Computed properties of Co3Al2Se6 (R3)

This crystal was derived from Zn3Al2Se6 (R3; itself a constructed crystal) by replacing Zn by Co.

How was it computed?
The geometry is from HSE06 (VASP, 450 eV cutoff) under symmetry constraints. Values from r2SCAN (VASP) and the machine-learned potential MACE-MPA-0 follow a separate relaxation.

Computing times, on virtual CPUs of a shared Intel Xeon server
Method | k-points | One run
HSE06 (VASP) | 2×2×2 | 5.9 min on 16 CPUs
r2SCAN (VASP) | 6×6×6 | 9.2 min on 16 CPUs
MACE-MPA-0 | n/a | under 1 s on 1 CPU
One run is the wall time to compute the 11-atom cell from scratch, at fixed geometry with those k-points, plus any analysis of its bands, orbitals and charges, which differs between methods. Semilocal runs correct the energies, forces and stresses of HSE06 (VASP) for a coarse k-mesh, and a single run's time leaves them out.

The HSE06 k-mesh is coarse, which can put its gap about 0.1 eV off. The spins were started parallel, and another order may lie lower.

What does the calculation predict?
Band gap (eV): HSE06 gives 1.82, r2SCAN gives 0.27
Formation energy (eV/atom): HSE06 gives −0.872, r2SCAN gives −0.593, MACE-MPA-0 gives −0.364
Spin moment per atom (μB): HSE06 gives 0.82, r2SCAN gives 0.82
Volume per atom (Å³): HSE06 gives 24.22, r2SCAN gives 23.54, MACE-MPA-0 gives 22.14

PBEsol in the program GPAW disagrees on the spin moment per atom, giving 0.43 μB.

What is known of its stability?
At 0 K, MACE-MPA-0 finds no imaginary vibration at the zone centre.

Where are the atoms?
The crystal is trigonal (R3). Its primitive cell in POSCAR format:
Co3Al2Se6
1.0
3.4529 1.9936 6.45
-3.4529 1.9936 6.45
0 -3.9871 6.45
Al Co Se
2 3 6
Direct
0.8365 0.8365 0.8365
0.4999 0.4999 0.4999
0.3238 0.681 0.996
0.681 0.996 0.3238
0.996 0.3238 0.681
0.7112 0.7112 0.7112
0.3748 0.3748 0.3748
0.0459 0.0459 0.0459
0.2083 0.5437 0.8666
0.5437 0.8666 0.2083
0.8666 0.2083 0.5437